Relaxed point defects in ZnS (P63mc)

Each is one defect in a periodic cell, named by the atoms that it adds and removes. Nearby atoms may have rearranged, and its site needn't be the most stable one. Unless it was free, the lattice is the bulk crystal's, which may come from another functional.

One Zn vacancy (90 S and 89 Zn atoms, charge -1, atomic moments summing to 0.7 μB), relaxed in r2SCAN:
179
Lattice="11.4306 0 0 5.7153 9.8992 0 0 0 31.1328" pbc="T T T"
Zn 5.713 3.299 0.019
Zn 9.523 3.297 0.019
Zn 13.332 3.297 0.018
Zn 3.809 6.597 0.019
Zn 7.617 6.597 0.019
Zn 11.428 6.597 0.018
Zn 9.523 9.897 0.017
Zn 13.333 9.897 0.018
Zn 17.143 9.897 0.018
S 0.004 0.004 2.342
S 3.813 0.005 2.341
S 7.624 0.003 2.342
S 1.909 3.304 2.341
S 5.718 3.303 2.343
S 9.53 3.304 2.343
S 3.814 6.603 2.343
S 7.624 6.604 2.343
S 11.435 6.602 2.342
Zn 3.81 2.201 3.136
Zn 7.621 2.201 3.133
Zn 11.432 2.201 3.134
Zn 5.716 5.501 3.134
Zn 9.526 5.501 3.134
Zn 13.337 5.5 3.135
Zn 7.621 8.801 3.136
Zn 11.43 8.8 3.132
Zn 15.241 8.8 3.134
S 3.815 2.216 5.457
S 7.627 2.213 5.455
S 11.436 2.215 5.452
S 5.72 5.512 5.457
S 9.53 5.513 5.455
S 13.343 5.513 5.455
S 7.625 8.813 5.457
S 11.437 8.813 5.452
S 15.247 8.813 5.456
Zn 3.819 0.018 6.246
Zn 7.629 0.017 6.246
Zn 5.724 3.314 6.249
Zn 11.439 6.615 6.246
Zn 11.438 0.022 6.251
Zn 9.536 3.316 6.253
Zn 13.341 3.317 6.259
Zn 7.628 6.617 6.251
Zn 15.247 6.617 6.25
S 0.008 0.013 8.561
S 3.809 0.01 8.561
S 7.62 0.003 8.564
S 5.716 3.304 8.569
S 9.536 3.309 8.562
S 13.331 3.303 8.565
S 3.812 6.604 8.57
S 7.625 6.605 8.57
S 11.435 6.601 8.559
Zn 1.911 1.112 9.427
Zn 5.715 1.103 9.361
Zn 9.535 1.112 9.375
Zn 3.799 4.397 9.365
Zn 7.636 4.398 9.363
Zn 11.437 4.411 9.434
Zn 5.72 7.721 9.362
Zn 9.54 7.711 9.359
Zn 13.333 7.702 9.363
S 1.868 1.126 11.695
S 5.714 1.113 11.688
S 9.496 1.086 11.66
S 11.434 4.326 11.695
S 3.811 4.402 11.687
S 7.628 4.406 11.686
S 5.718 7.707 11.685
S 9.529 7.7 11.678
S 13.339 7.689 11.688
Zn 9.616 5.476 12.42
Zn 13.278 5.452 12.447
Zn 11.433 8.803 12.447
Zn 7.641 8.873 12.425
Zn 3.752 2.187 12.457
Zn 7.661 2.204 12.469
Zn 5.722 5.508 12.458
Zn 15.251 8.835 12.462
S 11.424 2.193 14.668
S 3.796 2.208 14.793
S 7.63 2.21 14.801
S 5.711 5.497 14.79
S 9.52 5.495 14.773
S 13.335 5.488 14.788
S 7.613 8.799 14.776
S 11.428 8.797 14.782
S 15.251 8.802 14.797
Zn 3.799 0.005 15.528
Zn 7.628 0.005 15.531
Zn 11.449 0.1 15.519
Zn 5.713 3.295 15.537
Zn 9.625 3.271 15.516
Zn 13.24 3.253 15.517
Zn 7.631 6.607 15.527
Zn 11.427 6.588 15.528
Zn 15.234 6.602 15.536
S 5.711 3.3 17.885
S 9.52 3.3 17.882
S 13.333 3.298 17.882
S 3.809 6.595 17.886
S 7.615 6.595 17.88
S 11.425 6.597 17.881
S 5.712 9.894 17.884
S 9.521 9.897 17.88
S 13.332 9.897 17.882
Zn 1.899 1.103 18.646
Zn 5.714 1.1 18.645
Zn 9.531 1.105 18.643
Zn 3.804 4.396 18.647
Zn 7.624 4.398 18.646
Zn 11.43 4.393 18.645
Zn 5.716 7.705 18.646
Zn 9.522 7.699 18.645
Zn 13.335 7.698 18.645
S 1.899 1.089 21.005
S 5.709 1.089 21.002
S 9.518 1.089 21.003
S 3.805 4.39 21.004
S 7.612 4.39 21.005
S 11.425 4.39 21.004
S 5.708 7.687 21.004
S 9.519 7.689 21.002
S 13.33 7.689 21.001
Zn 1.897 3.286 21.778
Zn 5.706 3.286 21.779
Zn 9.516 3.286 21.776
Zn 7.611 6.585 21.779
Zn 11.422 6.586 21.778
Zn 15.232 6.586 21.779
Zn 9.516 9.885 21.778
Zn 13.327 9.885 21.778
Zn 17.136 9.885 21.776
S 5.713 3.296 24.124
S 9.521 3.297 24.122
S 13.332 3.296 24.123
S 7.618 6.596 24.123
S 11.427 6.597 24.123
S 15.237 6.597 24.125
S 9.522 9.896 24.123
S 13.332 9.896 24.123
S 17.143 9.896 24.122
Zn 3.804 2.194 24.903
Zn 7.615 2.194 24.904
Zn 11.424 2.194 24.902
Zn 5.709 5.494 24.903
Zn 9.52 5.494 24.904
Zn 13.329 5.494 24.903
Zn 7.614 8.794 24.903
Zn 11.424 8.794 24.904
Zn 15.235 8.795 24.904
S 3.809 2.2 27.242
S 7.619 2.198 27.243
S 11.43 2.199 27.242
S 5.713 5.499 27.242
S 9.525 5.499 27.243
S 13.335 5.499 27.242
S 7.619 8.799 27.243
S 11.43 8.799 27.243
S 15.239 8.798 27.243
Zn 1.901 1.097 28.029
Zn 5.711 1.096 28.03
Zn 9.522 1.096 28.029
Zn 3.806 4.396 28.03
Zn 7.616 4.396 28.029
Zn 11.427 4.396 28.029
Zn 5.711 7.696 28.03
Zn 9.521 7.696 28.03
Zn 13.332 7.696 28.03
S 1.906 1.1 30.362
S 5.716 1.102 30.363
S 9.526 1.101 30.361
S 3.811 4.4 30.363
S 7.622 4.4 30.361
S 11.43 4.4 30.362
S 5.716 7.701 30.362
S 9.525 7.699 30.362
S 13.337 7.7 30.363

One interstitial S atom (91 S and 90 Zn atoms, charge -2), relaxed in r2SCAN:
181
Lattice="11.4306 0 0 5.7153 9.8992 0 0 0 31.1328" pbc="T T T"
Zn 7.629 0.022 0.018
Zn 5.715 3.302 0.038
Zn 3.828 6.596 0.02
Zn 7.626 6.614 0.043
Zn 11.419 6.589 0.021
Zn 9.541 3.304 0.051
S 13.347 3.469 2.112
S 9.694 9.829 2.069
S 17.025 9.835 2.141
S 7.63 0.038 2.325
S 3.836 6.597 2.329
S 11.408 6.593 2.327
S 5.71 3.3 2.352
S 9.594 3.274 2.362
S 7.635 6.662 2.355
Zn 3.735 2.153 3.11
Zn 7.646 2.239 3.139
Zn 5.755 5.507 3.137
Zn 9.497 5.477 3.138
Zn 13.332 5.522 3.07
Zn 11.448 8.801 3.064
Zn 15.226 8.802 3.072
Zn 7.645 8.958 3.129
Zn 11.61 2.109 3.165
S 2.022 1.1 4.174
S 13.319 5.49 5.42
S 11.371 8.839 5.409
S 15.23 8.809 5.425
S 7.633 2.217 5.49
S 5.727 5.509 5.483
S 9.508 5.495 5.495
S 11.233 2.296 5.663
S 4.067 2.393 5.706
S 7.573 8.54 5.691
Zn 3.655 0.114 6.062
Zn 1.922 3.202 6.116
Zn 0.059 0.03 6.181
Zn 11.426 6.636 6.17
Zn 15.228 6.602 6.178
Zn 13.306 9.893 6.176
Zn 5.886 3.405 6.422
Zn 9.428 3.361 6.387
Zn 7.612 6.458 6.415
S 3.794 0.011 8.539
S 11.424 6.603 8.549
S 7.608 0.005 8.555
S 13.333 3.307 8.562
S 15.237 6.599 8.557
S 17.125 9.894 8.603
S 5.778 3.329 8.747
S 9.486 3.323 8.721
S 7.624 6.542 8.744
Zn 1.903 1.107 9.298
Zn 5.684 1.081 9.312
Zn 9.517 1.088 9.344
Zn 3.797 4.395 9.315
Zn 11.452 4.403 9.32
Zn 5.706 7.707 9.342
Zn 9.533 7.74 9.309
Zn 13.332 7.705 9.293
Zn 7.641 4.397 9.561
S 1.9 1.101 11.675
S 5.714 1.089 11.691
S 9.51 1.089 11.712
S 3.801 4.408 11.693
S 11.438 4.413 11.695
S 5.7 7.698 11.712
S 9.536 7.706 11.689
S 13.334 7.702 11.669
S 7.626 4.4 11.868
Zn 3.809 2.201 12.416
Zn 11.429 2.204 12.415
Zn 13.339 5.516 12.446
Zn 7.622 8.803 12.418
Zn 11.439 8.797 12.445
Zn 7.61 2.171 12.48
Zn 5.69 5.51 12.476
Zn 9.559 5.526 12.475
Zn 15.23 8.794 12.459
S 3.807 2.198 14.777
S 7.614 2.186 14.83
S 11.43 2.198 14.775
S 5.702 5.501 14.827
S 9.536 5.507 14.825
S 13.334 5.508 14.8
S 7.619 8.8 14.778
S 11.436 8.793 14.799
S 15.23 8.793 14.81
Zn 0 0.002 15.531
Zn 3.812 0.001 15.531
Zn 1.905 3.302 15.531
Zn 9.532 3.297 15.544
Zn 7.62 6.609 15.548
Zn 5.706 3.296 15.559
Zn 11.44 6.606 15.577
Zn 15.234 6.602 15.579
Zn 13.334 9.891 15.58
S 5.706 3.293 17.897
S 9.525 3.294 17.885
S 13.331 3.296 17.876
S 7.616 6.601 17.888
S 11.434 6.6 17.909
S 15.229 6.599 17.912
S 5.712 9.896 17.876
S 9.52 9.896 17.876
S 13.33 9.887 17.913
Zn 7.619 4.399 18.646
Zn 1.903 1.099 18.651
Zn 5.709 1.094 18.663
Zn 9.528 1.097 18.656
Zn 3.803 4.397 18.662
Zn 11.432 4.396 18.655
Zn 5.713 7.702 18.657
Zn 9.525 7.702 18.657
Zn 13.334 7.698 18.701
S 1.901 1.082 20.989
S 5.712 1.081 20.996
S 9.521 1.078 20.99
S 3.803 4.385 20.994
S 7.617 4.386 20.979
S 11.432 4.384 20.989
S 5.705 7.683 20.991
S 9.527 7.684 20.991
S 13.333 7.683 21.025
Zn 1.9 3.278 21.778
Zn 5.711 3.281 21.759
Zn 9.522 3.279 21.753
Zn 3.807 6.575 21.796
Zn 7.615 6.583 21.756
Zn 11.422 6.574 21.79
Zn 5.71 9.877 21.777
Zn 9.52 9.878 21.778
Zn 13.329 9.883 21.795
S 5.713 3.296 24.073
S 9.527 3.293 24.066
S 13.333 3.303 24.094
S 3.809 6.595 24.11
S 7.619 6.597 24.07
S 11.426 6.593 24.104
S 9.528 9.892 24.093
S 13.334 9.897 24.109
S 17.138 9.892 24.093
Zn 3.807 2.196 24.875
Zn 7.618 2.207 24.868
Zn 11.425 2.195 24.874
Zn 5.721 5.488 24.871
Zn 9.511 5.484 24.866
Zn 13.329 5.497 24.91
Zn 7.616 8.791 24.875
Zn 11.428 8.789 24.904
Zn 15.234 8.792 24.912
S 3.816 2.208 27.18
S 7.625 2.226 27.17
S 11.43 2.204 27.179
S 5.738 5.492 27.176
S 9.508 5.49 27.168
S 13.338 5.507 27.217
S 7.62 8.796 27.181
S 11.439 8.801 27.211
S 15.238 8.802 27.218
Zn 1.904 1.1 27.984
Zn 5.735 1.12 27.976
Zn 9.508 1.118 27.985
Zn 3.834 4.409 27.985
Zn 7.623 4.4 28.049
Zn 11.406 4.407 27.978
Zn 5.718 7.677 27.987
Zn 9.521 7.674 27.972
Zn 13.334 7.7 28.051
S 1.921 1.101 30.272
S 5.765 1.137 30.265
S 9.506 1.135 30.279
S 3.852 4.42 30.278
S 11.4 4.418 30.268
S 5.728 7.675 30.282
S 9.528 7.65 30.258
S 7.632 4.409 30.358
S 13.34 7.706 30.361
Zn 13.335 3.342 31.008
Zn 9.59 9.864 30.974
Zn 17.118 9.894 31.024

One interstitial S atom (91 S and 90 Zn atoms, charge -1, atomic moments summing to 0.7 μB), loosely relaxed in r2SCAN:
181
Lattice="11.4306 0 0 5.7153 9.8992 0 0 0 31.1328" pbc="T T T"
Zn 0.038 0.022 0.013
Zn 9.56 3.311 0.03
Zn 7.655 6.618 0.029
S 9.666 9.776 1.991
S 13.355 3.422 2.087
S 0.051 0.016 2.333
S 7.672 0.018 2.303
S 5.8 3.331 2.285
S 9.632 3.291 2.346
S 3.849 6.633 2.309
S 11.449 6.6 2.299
S 7.668 6.677 2.343
Zn 3.877 2.163 2.654
Zn 7.708 2.216 3.085
Zn 5.769 5.547 3.074
Zn 9.524 5.491 3.098
Zn 13.364 5.516 3.063
Zn 11.465 8.811 3.056
Zn 15.284 8.826 3.111
Zn 11.681 2.188 3.197
Zn 7.76 9.005 3.217
S 2.749 1.369 4.374
S 7.596 2.201 5.431
S 5.68 5.496 5.414
S 13.281 5.504 5.414
S 11.361 8.84 5.402
S 15.2 8.795 5.447
S 11.334 2.23 5.536
S 9.489 5.483 5.454
S 7.516 8.606 5.563
Zn 3.703 0.015 6.172
Zn 11.377 6.639 6.19
Zn 15.203 6.581 6.201
Zn 13.285 9.896 6.203
Zn 17.13 9.887 6.236
Zn 9.462 3.309 6.275
Zn 5.852 3.405 6.321
Zn 13.23 3.362 6.339
Zn 7.572 6.485 6.312
S 3.877 2.39 6.421
S 11.38 6.599 8.545
S 15.207 6.579 8.544
S 13.284 9.894 8.547
S 9.476 3.3 8.618
S 7.589 6.555 8.639
S 9.468 9.83 8.62
S 17.099 9.884 8.582
S 5.774 3.344 8.715
S 13.209 3.34 8.72
Zn 1.874 1.092 9.347
Zn 5.645 1.095 9.32
Zn 9.484 1.086 9.34
Zn 3.776 4.377 9.342
Zn 5.681 7.683 9.338
Zn 13.299 7.685 9.303
Zn 11.34 4.44 9.426
Zn 9.49 7.678 9.382
Zn 7.639 4.409 9.492
S 1.864 1.081 11.698
S 5.682 1.081 11.68
S 9.483 1.085 11.687
S 3.774 4.39 11.699
S 5.677 7.683 11.685
S 9.489 7.674 11.719
S 13.297 7.684 11.656
S 7.6 4.398 11.799
S 11.369 4.405 11.754
Zn 3.779 2.181 12.446
Zn 11.399 8.785 12.449
Zn 15.203 8.781 12.442
Zn 7.582 2.177 12.471
Zn 11.395 2.184 12.46
Zn 5.669 5.495 12.476
Zn 9.494 5.508 12.543
Zn 13.304 5.494 12.46
Zn 7.585 8.785 12.459
S 3.779 2.186 14.787
S 7.587 2.178 14.807
S 11.39 2.184 14.8
S 5.681 5.49 14.813
S 13.304 5.493 14.799
S 7.584 8.781 14.798
S 11.4 8.786 14.79
S 15.204 8.782 14.785
S 9.498 5.494 14.861
Zn 13.306 3.287 15.546
Zn 9.495 9.886 15.548
Zn 5.683 3.284 15.562
Zn 9.491 3.282 15.577
Zn 7.585 6.593 15.586
Zn 11.414 6.602 15.584
Zn 15.21 6.589 15.57
Zn 13.304 9.88 15.565
Zn 17.112 9.882 15.553
S 5.691 3.289 17.894
S 9.507 3.289 17.905
S 13.318 3.29 17.88
S 7.597 6.595 17.912
S 11.419 6.598 17.91
S 15.217 6.593 17.9
S 9.507 9.891 17.882
S 13.314 9.886 17.896
S 17.125 9.888 17.887
Zn 1.89 1.093 18.653
Zn 5.698 1.092 18.664
Zn 9.508 1.088 18.661
Zn 3.791 4.393 18.665
Zn 7.6 4.39 18.661
Zn 11.421 4.394 18.657
Zn 5.693 7.695 18.67
Zn 9.512 7.698 18.663
Zn 13.325 7.697 18.684
S 1.901 1.084 20.988
S 5.714 1.084 20.997
S 9.521 1.077 20.991
S 3.809 4.385 20.998
S 7.615 4.384 20.99
S 11.432 4.383 20.989
S 5.705 7.684 20.999
S 9.526 7.687 20.993
S 13.337 7.686 21.012
Zn 9.522 3.276 21.746
Zn 1.902 3.279 21.767
Zn 5.712 3.28 21.772
Zn 3.806 6.578 21.787
Zn 7.616 6.583 21.753
Zn 11.428 6.578 21.765
Zn 5.711 9.88 21.768
Zn 9.521 9.882 21.768
Zn 13.332 9.881 21.782
S 7.637 0.001 24.105
S 1.913 3.301 24.091
S 5.728 3.304 24.097
S 9.539 3.287 24.065
S 3.823 6.602 24.11
S 7.632 6.597 24.074
S 11.437 6.596 24.087
S 5.72 9.894 24.091
S 9.535 9.898 24.091
Zn 9.528 5.478 24.841
Zn 3.818 2.2 24.867
Zn 7.636 2.206 24.872
Zn 11.436 2.193 24.864
Zn 5.732 5.503 24.88
Zn 13.34 5.5 24.875
Zn 7.623 8.792 24.86
Zn 11.44 8.795 24.868
Zn 15.252 8.797 24.903
S 9.542 5.48 27.148
S 3.836 2.214 27.189
S 7.66 2.22 27.195
S 11.455 2.204 27.183
S 5.755 5.519 27.205
S 13.359 5.513 27.199
S 7.638 8.802 27.178
S 11.453 8.802 27.191
S 15.27 8.814 27.228
Zn 9.536 7.665 27.915
Zn 1.923 1.1 27.962
Zn 5.751 1.117 27.955
Zn 9.556 1.119 28.013
Zn 3.844 4.419 27.973
Zn 7.652 4.414 28.013
Zn 11.44 4.406 27.954
Zn 5.746 7.712 28.02
Zn 13.356 7.71 28.004
S 9.55 7.628 30.215
S 1.931 1.101 30.267
S 5.775 1.129 30.265
S 9.568 1.121 30.334
S 3.856 4.432 30.288
S 7.665 4.42 30.336
S 11.414 4.426 30.256
S 5.758 7.722 30.342
S 13.362 7.715 30.33
Zn 9.58 9.833 30.876
Zn 13.326 3.337 30.951
Zn 7.655 0.022 31.111
Zn 5.754 3.32 31.086
Zn 3.843 6.623 31.117
Zn 11.449 6.603 31.107

One interstitial Zn atom (90 S and 91 Zn atoms, charge +2), relaxed in r2SCAN:
181
Lattice="11.4306 0 0 5.7153 9.8992 0 0 0 31.1328" pbc="T T T"
S 3.832 0.012 2.324
S 7.624 0.007 2.309
S 11.416 0.015 2.324
S 5.72 3.302 2.311
S 9.528 3.302 2.31
S 13.341 3.311 2.308
S 3.813 6.603 2.307
S 7.627 6.581 2.323
S 11.441 6.602 2.308
Zn 7.621 8.8 2.854
Zn 3.806 2.222 3.054
Zn 7.621 2.202 3.059
Zn 11.437 2.225 3.051
Zn 5.697 5.494 3.054
Zn 9.551 5.494 3.052
Zn 13.34 5.504 3.063
Zn 11.45 8.787 3.056
Zn 15.223 8.789 3.055
S 7.631 2.217 5.422
S 3.808 2.256 5.419
S 11.442 2.254 5.416
S 5.691 5.498 5.42
S 9.57 5.503 5.417
S 13.351 5.519 5.423
S 11.464 8.79 5.421
S 15.219 8.803 5.42
S 7.626 8.816 5.451
Zn 3.94 0.093 6.095
Zn 11.32 0.094 6.096
Zn 7.63 6.475 6.096
Zn 7.623 0.037 6.188
Zn 5.739 3.306 6.188
Zn 9.525 3.314 6.184
Zn 13.339 3.344 6.209
Zn 11.464 6.604 6.209
Zn 15.24 6.618 6.205
Zn 7.631 8.817 7.768
S 0.015 0.021 8.549
S 3.809 0.016 8.548
S 7.629 0.01 8.533
S 5.714 3.326 8.536
S 9.541 3.326 8.529
S 13.341 3.357 8.542
S 7.629 6.622 8.545
S 11.463 6.605 8.541
S 15.224 6.612 8.538
Zn 5.849 1.193 9.419
Zn 9.424 1.193 9.41
Zn 7.633 4.293 9.413
Zn 3.816 4.433 9.375
Zn 11.439 4.428 9.377
Zn 13.344 7.721 9.373
Zn 1.918 1.27 9.458
Zn 5.602 7.662 9.458
Zn 9.66 7.654 9.465
S 1.903 1.124 11.718
S 5.71 1.113 11.692
S 9.529 1.12 11.688
S 3.809 4.421 11.677
S 7.625 4.427 11.688
S 11.439 4.418 11.676
S 5.72 7.718 11.717
S 9.527 7.713 11.724
S 13.343 7.725 11.675
Zn 3.814 2.241 12.512
Zn 7.622 2.227 12.51
Zn 11.428 2.241 12.513
Zn 5.709 5.508 12.508
Zn 9.548 5.501 12.513
Zn 13.34 5.53 12.496
Zn 7.624 8.828 12.519
Zn 11.453 8.812 12.515
Zn 15.236 8.824 12.512
S 3.811 2.216 14.807
S 7.619 2.213 14.803
S 11.428 2.216 14.807
S 5.715 5.511 14.804
S 9.524 5.51 14.807
S 13.336 5.515 14.796
S 7.619 8.813 14.812
S 11.432 8.814 14.81
S 15.239 8.814 14.807
Zn 3.813 0.019 15.606
Zn 7.623 0.017 15.609
Zn 11.431 0.019 15.608
Zn 5.718 3.317 15.609
Zn 9.526 3.316 15.61
Zn 13.337 3.321 15.605
Zn 7.622 6.614 15.607
Zn 11.434 6.614 15.604
Zn 15.242 6.614 15.604
S 3.808 0.002 17.912
S 7.617 0.002 17.914
S 11.428 0.003 17.913
S 5.713 3.301 17.914
S 9.523 3.301 17.914
S 13.333 3.302 17.912
S 7.619 6.602 17.913
S 11.428 6.601 17.91
S 15.238 6.601 17.911
Zn 1.906 1.104 18.708
Zn 5.715 1.103 18.71
Zn 9.526 1.104 18.709
Zn 3.81 4.404 18.708
Zn 7.621 4.404 18.708
Zn 11.432 4.404 18.708
Zn 5.715 7.703 18.708
Zn 9.527 7.704 18.709
Zn 13.336 7.703 18.708
S 1.895 1.088 21.028
S 5.706 1.089 21.03
S 9.516 1.089 21.029
S 3.799 4.389 21.028
S 7.611 4.389 21.028
S 11.421 4.388 21.028
S 5.706 7.688 21.028
S 9.514 7.688 21.029
S 13.325 7.687 21.029
Zn 5.702 3.286 21.808
Zn 9.513 3.285 21.809
Zn 13.323 3.284 21.807
Zn 7.607 6.585 21.809
Zn 11.417 6.584 21.808
Zn 15.228 6.585 21.808
Zn 9.512 9.884 21.807
Zn 13.323 9.884 21.807
Zn 17.133 9.884 21.808
S 1.901 3.292 24.132
S 5.71 3.292 24.134
S 9.522 3.293 24.134
S 3.806 6.593 24.132
S 7.615 6.594 24.135
S 11.425 6.592 24.132
S 5.711 9.891 24.133
S 9.521 9.892 24.132
S 13.331 9.892 24.133
Zn 3.803 2.189 24.894
Zn 7.614 2.19 24.892
Zn 11.424 2.189 24.894
Zn 5.708 5.49 24.894
Zn 9.518 5.491 24.894
Zn 13.329 5.49 24.892
Zn 7.614 8.79 24.897
Zn 11.423 8.789 24.894
Zn 15.234 8.789 24.894
S 3.81 2.195 27.232
S 7.621 2.195 27.231
S 11.431 2.195 27.233
S 5.716 5.496 27.233
S 9.526 5.496 27.232
S 13.336 5.495 27.23
S 7.621 8.794 27.236
S 11.43 8.793 27.233
S 15.243 8.794 27.232
Zn 1.904 1.093 27.983
Zn 5.713 1.092 27.978
Zn 9.523 1.092 27.979
Zn 3.808 4.393 27.98
Zn 7.619 4.392 27.978
Zn 11.429 4.393 27.979
Zn 5.714 7.692 27.986
Zn 9.524 7.692 27.984
Zn 13.334 7.691 27.98
S 1.905 1.095 30.342
S 5.718 1.097 30.334
S 9.521 1.098 30.334
S 3.811 4.395 30.334
S 7.62 4.387 30.333
S 11.43 4.394 30.333
S 5.72 7.698 30.346
S 9.524 7.696 30.344
S 13.336 7.693 30.334
Zn 11.418 0.001 31.077
Zn 5.71 3.293 31.084
Zn 9.524 3.293 31.084
Zn 13.332 3.297 31.081
Zn 3.807 6.59 31.08
Zn 7.619 6.578 31.076
Zn 11.43 6.589 31.081
Zn 9.53 9.897 31.077
Zn 13.332 9.888 31.082

One interstitial Zn atom (90 S and 91 Zn atoms, charge +1, atomic moments summing to 0.6 μB), relaxed in r2SCAN:
181
Lattice="11.4306 0 0 5.7153 9.8992 0 0 0 31.1328" pbc="T T T"
S 3.829 0.013 2.293
S 7.622 0.008 2.303
S 11.413 0.016 2.289
S 1.91 3.308 2.304
S 5.719 3.301 2.303
S 9.528 3.302 2.303
S 3.813 6.604 2.302
S 7.624 6.578 2.288
S 11.438 6.603 2.303
Zn 7.615 8.796 2.916
Zn 3.809 2.209 3.068
Zn 7.621 2.203 3.073
Zn 11.434 2.211 3.065
Zn 5.707 5.496 3.064
Zn 9.537 5.498 3.061
Zn 13.339 5.503 3.073
Zn 11.438 8.797 3.065
Zn 15.232 8.797 3.063
S 7.621 8.797 5.317
S 3.813 2.235 5.428
S 7.633 2.218 5.429
S 11.437 2.23 5.424
S 5.696 5.497 5.422
S 9.557 5.508 5.418
S 13.345 5.518 5.425
S 11.453 8.804 5.422
S 15.218 8.809 5.421
Zn 11.362 0.05 6.144
Zn 7.625 6.515 6.143
Zn 7.621 0.037 6.227
Zn 3.891 0.056 6.153
Zn 5.738 3.305 6.226
Zn 9.529 3.319 6.218
Zn 13.341 3.333 6.217
Zn 11.452 6.616 6.217
Zn 15.241 6.621 6.214
Zn 7.643 8.823 7.749
S 11.457 6.607 8.548
S 15.223 6.605 8.547
S 7.632 0.022 8.563
S 11.37 0.04 8.586
S 3.907 0.055 8.592
S 5.72 3.326 8.561
S 9.537 3.322 8.554
S 13.338 3.327 8.55
S 7.621 6.547 8.583
Zn 1.928 1.195 9.415
Zn 5.83 1.185 9.426
Zn 9.446 1.172 9.421
Zn 7.627 4.319 9.415
Zn 3.817 4.415 9.36
Zn 11.437 4.42 9.36
Zn 5.636 7.666 9.424
Zn 9.62 7.678 9.419
Zn 13.342 7.732 9.362
S 1.905 1.121 11.705
S 5.732 1.129 11.726
S 9.517 1.128 11.722
S 3.807 4.418 11.676
S 7.623 4.408 11.716
S 11.439 4.421 11.675
S 5.717 7.712 11.711
S 9.527 7.712 11.707
S 13.339 7.722 11.679
Zn 3.818 2.234 12.49
Zn 7.626 2.227 12.547
Zn 11.43 2.238 12.492
Zn 5.712 5.504 12.491
Zn 9.538 5.505 12.489
Zn 13.341 5.527 12.481
Zn 7.624 8.823 12.49
Zn 11.444 8.823 12.488
Zn 15.238 8.823 12.491
S 3.809 2.215 14.806
S 7.621 2.212 14.85
S 11.433 2.216 14.806
S 5.716 5.515 14.805
S 9.528 5.515 14.804
S 13.337 5.514 14.799
S 7.62 8.812 14.803
S 11.429 8.811 14.804
S 15.245 8.812 14.806
Zn 3.813 0.018 15.594
Zn 7.624 0.005 15.602
Zn 11.435 0.019 15.597
Zn 5.713 3.321 15.602
Zn 9.533 3.321 15.602
Zn 13.339 3.32 15.597
Zn 7.625 6.615 15.598
Zn 11.436 6.615 15.596
Zn 15.243 6.615 15.596
S 3.81 0.004 17.913
S 7.618 0.001 17.92
S 11.428 0.004 17.916
S 5.712 3.302 17.919
S 9.525 3.304 17.919
S 13.335 3.305 17.916
S 7.619 6.603 17.917
S 11.431 6.602 17.915
S 15.237 6.602 17.915
Zn 1.907 1.106 18.701
Zn 5.716 1.105 18.708
Zn 9.526 1.105 18.705
Zn 3.811 4.406 18.705
Zn 7.621 4.405 18.705
Zn 11.433 4.406 18.704
Zn 5.715 7.704 18.701
Zn 9.528 7.705 18.702
Zn 13.337 7.704 18.706
S 1.895 1.089 21.027
S 5.705 1.089 21.034
S 9.518 1.089 21.032
S 3.798 4.391 21.031
S 7.612 4.391 21.031
S 11.425 4.391 21.03
S 5.707 7.69 21.028
S 9.515 7.688 21.029
S 13.327 7.685 21.031
Zn 5.701 3.288 21.803
Zn 9.516 3.287 21.804
Zn 13.323 3.285 21.809
Zn 7.608 6.586 21.808
Zn 11.417 6.586 21.809
Zn 15.23 6.587 21.808
Zn 9.511 9.884 21.806
Zn 13.324 9.883 21.803
Zn 17.134 9.885 21.808
S 5.709 3.294 24.126
S 9.524 3.296 24.127
S 13.331 3.296 24.133
S 3.806 6.594 24.132
S 7.616 6.596 24.132
S 11.426 6.594 24.132
S 5.71 9.893 24.132
S 9.523 9.894 24.13
S 13.331 9.893 24.125
Zn 3.803 2.192 24.896
Zn 7.615 2.193 24.882
Zn 11.424 2.192 24.895
Zn 5.708 5.491 24.895
Zn 9.518 5.492 24.895
Zn 13.329 5.492 24.9
Zn 7.615 8.793 24.898
Zn 11.425 8.791 24.896
Zn 15.232 8.791 24.895
S 3.81 2.2 27.226
S 7.619 2.196 27.212
S 11.431 2.199 27.225
S 5.716 5.498 27.224
S 9.527 5.497 27.225
S 13.336 5.498 27.229
S 7.62 8.797 27.228
S 11.431 8.795 27.226
S 15.242 8.797 27.224
Zn 1.903 1.096 27.985
Zn 5.714 1.096 27.979
Zn 9.52 1.098 27.978
Zn 3.809 4.396 27.987
Zn 7.619 4.39 27.977
Zn 11.429 4.395 27.987
Zn 5.713 7.694 27.988
Zn 9.524 7.694 27.986
Zn 13.335 7.695 27.986
S 1.904 1.096 30.327
S 5.721 1.102 30.318
S 9.514 1.105 30.317
S 3.809 4.4 30.329
S 7.62 4.385 30.316
S 11.433 4.4 30.329
S 5.721 7.702 30.33
S 9.523 7.699 30.328
S 13.336 7.697 30.327
Zn 3.818 0.003 31.08
Zn 11.412 0.008 31.077
Zn 1.903 3.295 31.09
Zn 5.711 3.296 31.09
Zn 9.525 3.297 31.09
Zn 3.81 6.598 31.088
Zn 7.619 6.576 31.076
Zn 11.427 6.597 31.09
Zn 13.332 9.894 31.09
